Relaxed surfaces of Sr2Y4Cu2Fe2O13 (C2/c)

Miller indices refer to the conventional cell with roughly a = 23.1 Å, b = 5.5 Å, c = 10.8 Å, beta = 117.3°. A slab's termination, or an adsorbate's site, needn't be the most stable one. Unless it was free, the lattice is the bulk crystal's, which may come from another functional.

A (100) slab (8 Cu, 8 Fe, 52 O, 8 Sr and 16 Y atoms), relaxed in r2SCAN+U with the first 46 atoms held:
92
Lattice="5.41 0 0 0 10.7084 0 0 0 33.8272" pbc="T T F"
O 4.061 0.391 12.839
O 1.364 2.773 12.835
O 4.061 5.154 12.831
O 1.349 5.746 12.839
O 4.046 8.127 12.835
O 1.349 10.508 12.831
Y 2.495 1.293 14.169
Y 0.244 4.261 14.172
Y 2.915 6.647 14.169
Y 5.166 9.615 14.172
O 4.104 2.753 14.962
O 1.306 8.107 14.962
O 1.108 0.098 15.684
O 3.834 0.154 15.744
O 1.576 5.508 15.744
O 4.302 5.452 15.684
O 1.37 2.787 15.759
Cu 2.887 4.05 15.799
O 4.04 8.141 15.759
Cu 2.523 9.404 15.799
Fe 5.234 1.553 15.993
Fe 0.176 6.907 15.993
O 5.116 1.653 17.834
O 0.294 7.007 17.834
Sr 2.474 1.388 17.896
Sr 0.231 4.253 17.909
Sr 2.936 6.742 17.896
Sr 5.179 9.607 17.909
O 2.999 3.988 17.97
O 2.411 9.342 17.97
Fe 2.881 4.088 19.812
Fe 2.529 9.442 19.812
Cu 5.228 1.591 20.005
O 1.335 2.854 20.046
Cu 0.182 6.945 20.005
O 4.075 8.208 20.046
O 1.129 0.133 20.061
O 3.813 0.189 20.121
O 1.597 5.544 20.121
O 4.281 5.487 20.061
O 4.011 2.888 20.843
O 1.399 8.242 20.843
Y 2.461 1.38 21.633
Y 0.21 4.348 21.636
Y 2.949 6.734 21.633
Y 5.2 9.702 21.636
O 2.761 1.361 7.622
O 2.649 6.715 7.622
O 5.2 3.962 7.772
O 0.21 9.316 7.772
Sr 0.213 1.35 7.913
Sr 2.585 4.185 7.909
Sr 5.198 6.704 7.913
Sr 2.825 9.539 7.909
Fe 5.277 4.014 9.648
Fe 0.133 9.368 9.648
Cu 2.909 1.535 9.678
Cu 2.501 6.889 9.678
O 4.256 0.112 9.95
O 1.387 2.776 9.883
O 1.154 5.466 9.95
O 4.023 8.13 9.883
O 1.505 0.019 9.982
O 3.905 5.373 9.982
O 4.12 2.785 10.658
O 1.29 8.139 10.658
Y 0.236 1.288 11.502
Y 2.523 4.26 11.499
Y 5.174 6.642 11.502
Y 2.887 9.614 11.499
O 4.024 0.499 22.983
O 1.342 2.871 22.973
O 4.083 5.242 22.96
O 1.386 5.853 22.983
O 4.068 8.225 22.973
O 1.327 10.597 22.96
Y 0.17 1.413 24.315
Y 2.506 4.347 24.321
Y 5.24 6.768 24.315
Y 2.904 9.701 24.321
O 4.027 2.86 25.241
O 1.383 8.214 25.241
O 1.516 0.219 25.719
O 3.894 5.573 25.719
O 4.178 0.256 25.825
O 1.378 2.875 25.832
O 1.232 5.61 25.825
O 4.032 8.229 25.832
Cu 5.324 4.188 25.891
Cu 0.086 9.542 25.891
Fe 2.794 1.603 26.051
Fe 2.616 6.957 26.051

A (71-2) slab (16 Cu, 16 Fe, 104 O, 16 Sr and 32 Y atoms), relaxed in r2SCAN+U with the first 76 atoms held:
184
Lattice="14.0805 0 0 2.0913 15.0788 0 0 0 26.4922" pbc="T T F"
O 1.825 0.71 11.237
O 5.572 5.809 11.321
Y 8.584 13.257 11.458
Y 7.111 1.704 11.589
O 1.653 4.505 11.643
Sr 12.318 1.17 11.701
Y 7.781 5.985 11.673
Fe 11.576 14.623 11.739
Cu 1.421 2.56 11.764
Cu 9.795 3.466 11.776
Sr 12.923 4.795 11.789
Fe 1.739 6.49 11.808
O 2.32 8.395 11.8
Y 8.437 9.554 11.838
O 9.439 1.505 11.856
Y 4.034 4.245 11.889
O 10.152 5.403 11.927
Fe 10.733 7.308 11.919
Sr 13.63 9.004 11.938
O 3.033 12.293 11.871
Cu 2.677 10.332 11.951
Cu 11.051 11.238 11.963
Sr 14.235 12.629 12.026
Fe 2.987 14.254 11.988
Y 4.691 7.813 12.054
O 10.819 9.294 12.084
Y 5.361 12.095 12.138
Y 3.888 0.542 12.269
O 6.9 7.99 12.406
O 10.647 13.089 12.49
O 7.545 11.539 12.561
O 4.483 10.034 12.667
O 8.18 15.077 12.706
O 3.264 6.167 13.003
O 14.387 6.675 12.961
O 2.814 2.559 13.165
O 13.898 2.658 13.231
O 11.075 3.195 13.238
O 4.515 14.054 13.254
O 15.772 14.59 13.262
O 12.776 14.689 13.327
O 15.284 10.573 13.532
O 12.326 11.082 13.489
O 7.41 2.171 13.786
O 11.107 7.214 13.825
O 8.045 5.709 13.932
O 4.942 4.159 14.002
O 8.69 9.258 14.086
Y 9.611 1.628 14.223
Y 10.229 5.154 14.354
O 4.771 7.954 14.409
Y 10.899 9.435 14.438
Fe 12.602 2.994 14.505
Sr 1.355 4.619 14.467
Cu 4.539 6.01 14.53
Cu 12.913 6.916 14.541
O 4.06 0.664 14.636
O 12.557 4.955 14.621
Sr 1.96 8.244 14.555
Fe 4.857 9.94 14.573
O 5.438 11.845 14.565
Y 11.555 13.004 14.603
Y 7.152 7.694 14.654
O 13.27 8.853 14.692
Fe 13.851 10.758 14.685
Sr 2.667 12.453 14.703
Cu 5.795 13.782 14.716
Cu 14.169 14.688 14.728
Sr 1.181 1 14.791
Fe 4.014 2.625 14.753
Y 7.809 11.263 14.819
O 13.937 12.744 14.849
Y 6.387 0.465 14.903
Y 7.006 3.991 15.034
O 10.018 11.439 15.171
O 11.674 1.46 15.256
O 6.708 11.468 7.784
O 10.07 10.875 7.957
O 6.376 7.847 8.086
O 9.249 3.596 8.217
O 5.909 4.122 8.167
O 4.823 0.349 8.433
O 3.225 10.234 8.367
O 2.331 2.404 8.539
O 12.762 1.126 8.624
Fe 8.387 11.198 8.616
O 14.651 12.439 8.62
O 3.953 13.901 8.575
Y 5.457 9.831 8.655
Y 6.107 13.373 8.843
Y 4.605 2.492 8.891
O 13.315 4.845 8.949
Fe 7.584 3.799 8.957
Cu 14.559 14.29 9.017
Cu 6.553 0.032 9.101
Y 1.046 0.741 9.118
Fe 12.798 2.987 9.117
Y 5.402 6.069 9.09
O 13.919 8.877 9.099
Sr 11.065 12.734 9.125
O 8.458 13.135 9.146
Sr 9.707 1.514 9.185
O 7.09 1.886 9.239
Sr 10.343 5.345 9.287
Cu 7.798 7.806 9.268
Fe 14.052 10.796 9.27
Y 1.574 4.304 9.365
O 7.746 5.899 9.361
Cu 13.63 6.878 9.383
Y 2.908 12.16 9.412
Y 2.253 8.687 9.501
Sr 11.016 9.32 9.456
O 3.69 4.591 9.672
O 7.623 9.659 9.664
O 1.421 6.577 9.823
O 4.319 8.028 9.867
O 5.015 11.593 10.009
O 14.206 2.674 10.343
O 11.357 3.164 10.26
O 12.582 11.096 10.364
O 12.869 14.369 10.399
O 10.082 14.8 10.424
O 15.854 14.277 10.467
O 12.12 7.089 10.649
O 15.419 10.607 10.589
O 9.238 7.659 10.653
O 9.669 11.257 10.67
O 8.038 3.769 10.998
O 6.382 13.786 11.06
O 4.905 2.276 11.158
O 10.685 14.972 15.334
O 9.207 3.462 15.431
O 7.552 13.479 15.493
O 5.92 5.991 15.822
O 6.352 9.59 15.838
O 3.47 10.159 15.843
O 14.251 6.641 15.903
O 13.817 2.971 16.025
O 5.508 2.448 16.068
O 2.721 2.879 16.093
O 3.008 6.152 16.129
O 15.464 14.575 16.149
O 4.233 14.084 16.232
O 10.575 5.655 16.483
O 11.271 9.22 16.625
O 14.169 10.671 16.669
O 7.967 7.587 16.828
O 11.9 12.657 16.82
Sr 4.575 7.928 17.036
Y 13.337 8.562 16.992
Y 12.682 5.088 17.081
Cu 1.96 10.37 17.109
O 7.843 11.351 17.131
Y 14.016 12.944 17.127
Fe 1.537 6.452 17.222
Cu 7.793 9.442 17.225
Sr 5.248 11.903 17.205
O 6.409 0.284 17.252
Sr 3.792 0.655 17.307
O 7.132 4.113 17.346
Y 12.452 1.428 17.374
Cu 6.946 2.137 17.391
Sr 4.525 4.514 17.367
O 1.67 8.371 17.393
Y 10.187 11.179 17.403
Fe 2.792 14.261 17.375
Cu 1.031 2.958 17.474
O 2.275 12.403 17.542
Fe 8.006 13.449 17.535
Y 9.483 3.876 17.649
Y 10.985 14.756 17.601
Y 10.132 7.418 17.838
O 0.736 1.043 17.868
O 11.638 3.348 17.918
O 0.939 4.809 17.872
Fe 7.203 6.05 17.876
O 13.259 14.844 17.953
O 8.677 1.82 18.058
O 12.365 7.014 18.126
O 9.681 13.126 18.325
O 6.341 13.652 18.275
O 9.216 9.402 18.408
O 5.52 6.373 18.535
O 8.882 5.779 18.708

A (310) slab (12 Cu, 12 Fe, 78 O, 12 Sr and 24 Y atoms), relaxed in r2SCAN+U:
138
Lattice="10.7084 0 0 -5.2586 12.9831 0 0 0 28.871" pbc="T T F"
O 0.122 10.658 8.19
O 2.879 10.25 8.315
Cu -1.01 12.076 8.369
Cu 3.822 11.762 8.617
O 3.843 0.804 8.913
Y -1.184 9.009 8.892
Sr 6.704 1.201 9.08
O -0.451 7.003 9.072
O -2.44 11.057 9.112
O 9.269 0.492 9.207
O 5.733 7.161 9.208
O 5.425 10.951 9.197
O 5.426 3.349 9.338
Y 4.226 8.772 9.336
Y 4.36 5.37 9.418
O 2.914 7.02 9.357
Sr 1.284 0.417 9.503
O 8.167 3.191 9.567
Fe 1.494 10.503 9.644
Y -1.042 4.958 9.657
O 0.15 3.036 9.756
Fe 4.001 2.293 10.128
O 2.95 3.851 10.235
Fe -3.825 10.323 10.235
Fe 9.407 1.977 10.385
O -2.627 8.82 10.532
O 0.096 9.41 10.614
O 1.467 12.076 10.633
Y 1.287 7.345 10.734
O 2.763 9.406 11.013
Y 6.674 7.176 11.223
Y 6.702 3.675 11.286
O 0.371 5.397 11.271
O 8.186 5.436 11.268
O 5.516 9.238 11.25
Sr -1.126 12.126 11.295
O 5.445 1.653 11.379
O 5.262 5.44 11.356
O 2.748 1.396 11.536
O -3.731 11.648 11.526
Y 1.335 3.358 11.637
Sr 4.271 11.71 11.619
O 0.029 1.179 11.694
O 8.156 1.949 11.949
Cu -1.278 8.664 11.943
Cu 4.023 8.431 12.264
Cu 6.829 0.631 12.411
O 2.753 6.985 12.587
Cu 1.479 0.428 12.741
O 0.181 7.81 12.87
Y -1.072 5.739 12.995
O -2.542 7.691 13.131
Sr 1.387 10.262 13.122
O -1.342 10.414 13.179
O 5.445 7.469 13.288
Y 4.253 1.971 13.422
O -0.201 3.68 13.364
O 5.757 3.699 13.398
Y 4.272 5.429 13.384
O 2.786 3.692 13.466
O 0.117 12.851 13.454
Sr -3.972 10.008 13.579
O 2.807 12.622 13.609
Y 9.602 1.682 13.734
O 3.984 10.031 13.697
O 5.497 12.593 13.927
Fe 1.58 7.115 14.106
O 2.795 0.295 14.179
Fe 6.905 6.889 14.429
Fe -1.265 11.771 14.443
O 8.104 5.381 14.693
Fe 4.06 11.545 14.766
O 0.144 6.067 14.945
Y 1.297 3.995 15.138
O 1.657 8.629 15.175
O 2.833 6.038 15.263
Sr -1.096 8.652 15.293
O 8.113 1.984 15.406
O 5.524 5.809 15.418
Y 6.627 0.247 15.488
O 0.392 1.996 15.508
O 5.142 1.977 15.474
Y 6.646 3.705 15.45
O 0.195 11.19 15.584
O 6.982 8.246 15.693
Sr 4.254 8.398 15.75
O -2.527 10.969 15.741
Y -3.996 12.921 15.877
O 5.46 10.85 16.002
Cu -1.289 5.249 16.13
O 2.887 11.674 16.285
Cu 4.07 5.046 16.461
Cu 1.618 10.229 16.608
O 2.742 3.728 16.923
Cu -3.79 9.996 16.93
Y 9.564 2.318 17.235
O 0.162 4.497 17.178
O 8.151 4.281 17.336
O -1.337 7.012 17.346
Sr 1.369 6.95 17.253
O 5.637 0.237 17.516
O 5.454 4.024 17.493
O 2.713 0.241 17.604
O 10.528 0.279 17.601
Y 4.197 2.002 17.587
Sr 6.766 6.534 17.578
O 0.125 9.422 17.622
Y -1.034 11.484 17.65
O 2.877 9.253 17.859
Y 4.353 11.315 18.138
O 4.174 6.584 18.239
O 5.545 9.249 18.258
O -2.441 9.84 18.34
Fe 1.492 3.7 18.487
O 7.949 1.826 18.637
Fe -1.243 8.336 18.637
Fe 6.898 3.384 18.744
O 0.04 2.641 19.116
Y 1.233 0.719 19.215
Fe 4.146 8.156 19.228
O 2.732 2.486 19.305
Sr -1.094 5.26 19.369
Y 6.539 0.307 19.455
O 5.473 2.327 19.534
Y 1.414 9.888 19.536
O 2.726 11.64 19.515
O 1.629 5.185 19.664
O 0.216 7.709 19.676
O -0.092 11.499 19.664
Sr 4.195 4.475 19.792
O -2.628 7.602 19.76
O -4.617 11.656 19.8
O 7.055 4.873 19.959
Y -3.884 9.651 19.98
Cu 1.818 6.898 20.255
Cu 6.65 6.584 20.503
O 2.761 8.41 20.557
O 5.518 8.001 20.681

A (111) slab (12 Cu, 12 Fe, 78 O, 12 Sr and 24 Y atoms), relaxed in r2SCAN+U:
138
Lattice="11.7336 0 0 3.5519 11.4596 0 0 0 30.9897" pbc="T T F"
O 13.112 5.904 7.721
Fe 2.659 6.692 8.66
O 2.662 8.582 8.979
O 4.065 5.525 9.199
O 10.856 7.343 9.191
Y 11.753 5.229 9.261
O 1.093 3.118 9.459
Cu 3.263 10.236 9.696
Sr 2.357 0.815 9.858
Y 12.285 8.722 9.906
Y 8.928 7.102 10.036
O 9.637 4.998 10.1
Cu 5.456 6.033 10.193
O 11.302 10.668 10.166
O 11.461 0.639 10.265
O 8.355 9.346 10.297
O 5.141 9.959 10.289
O 13.367 6.47 10.393
O 6.74 7.198 10.74
Sr 2.925 4.131 10.912
O 4.632 1.754 11.039
Fe 11.881 2.495 10.952
Y 9.265 0.528 11.093
Fe 6.638 9.232 11.089
Y 9.343 11.131 11.188
O 13.865 9.897 11.272
Sr 3.572 7.767 11.623
O 12.057 4.423 11.655
O 1.638 1.914 11.993
O 10.189 2.427 11.96
O 5.201 5.265 11.969
O 7.311 1.171 12.08
Cu 12.394 6.292 12.078
O 11.981 8.215 12.13
O 6.997 10.988 12.083
O 9.128 6.836 12.166
Y 9.849 4.66 12.273
Y 6.126 2.985 12.43
Cu 3.657 1.369 12.714
Sr 4.304 11.09 12.665
O 5.871 8.652 12.884
Y 7.023 6.606 12.992
Fe 13.08 9.523 13.025
O 2.561 5.871 13.058
O 7.713 4.434 13.23
O 9.619 0.01 13.263
O 9.518 10.25 13.273
O 4.014 3.255 13.355
Fe 4.13 5.173 13.712
O 11.335 6.026 13.705
Y 10.246 8.082 13.653
O 2.92 8.888 13.771
Cu 10.062 1.865 13.851
Sr 1.215 3.583 13.982
Y 7.465 0.225 14.2
Y 7.423 10.005 14.212
O 6.357 2.159 14.484
O 10.247 3.694 14.548
O 5.327 6.437 14.543
O 8.163 7.854 14.526
O 3.48 0.81 14.613
Cu 4.88 8.362 14.603
O 11.95 9.485 14.621
O 11.978 1.241 14.686
O 5.271 10.237 15.076
Sr 13.466 7.036 15.201
Y 7.976 3.569 15.355
Fe 10.641 5.441 15.406
O 9.007 1.455 15.469
O 3.425 4.729 15.521
Fe 1.791 0.742 15.584
Y 4.456 2.615 15.635
Sr 14.251 10.608 15.789
O 10.713 7.407 15.915
O 12.188 4.942 16.304
O 2.185 2.489 16.442
O 8.952 5.374 16.377
O 4.034 8.159 16.369
Cu 11.104 9.281 16.387
O 10.657 11.206 16.447
O 6.074 4.025 16.505
O 7.821 9.789 16.464
Y 4.966 5.959 16.79
Y 8.561 7.638 16.778
Sr 11.217 2.6 17.008
Cu 2.37 4.318 17.139
O 13.063 8.755 17.219
O 1.096 0.158 17.285
Fe 8.302 1.011 17.278
Y 5.737 9.561 17.337
O 8.417 2.929 17.635
O 2.812 6.174 17.727
O 6.466 7.393 17.717
O 4.719 1.75 17.76
O 9.871 0.313 17.932
Fe 2.904 8.12 17.965
Y 8.961 11.037 17.998
O 10.113 8.991 18.106
Cu 8.775 4.814 18.276
Sr 11.68 6.553 18.325
Y 6.306 3.199 18.56
Y 2.583 1.524 18.717
O 6.856 10.807 18.825
O 5.121 5.013 18.91
O 8.987 6.655 18.907
O 4.003 9.428 18.86
Cu 3.59 11.351 18.912
O 7.231 0.919 19.02
O 2.243 3.757 19.03
O 10.794 4.269 18.997
O 12.108 1.761 19.335
Sr 12.411 9.876 19.367
O 13.852 7.747 19.718
Y 6.641 6.512 19.802
Y 3.166 5.656 19.897
Fe 9.346 8.411 19.901
Fe 12.284 3.689 20.038
O 7.8 4.43 19.951
Sr 9.507 2.053 20.078
O 9.244 10.446 20.251
O 14.35 11.173 20.598
O 12.704 5.545 20.725
O 10.843 7.685 20.701
O 7.629 8.298 20.693
Cu 6.975 0.15 20.797
O 4.682 6.976 20.824
O 2.794 1.186 20.89
Y 7.055 10.541 20.954
Sr 10.075 5.369 21.132
Y 3.699 8.922 21.084
Cu 12.721 7.407 21.294
O 11.339 3.066 21.531
Y 0.679 0.955 21.729
O 8.366 0.659 21.79
O 5.128 10.3 21.799
O 13.321 9.062 22.011
Fe 13.324 10.952 22.33
O 11.053 0.28 23.269
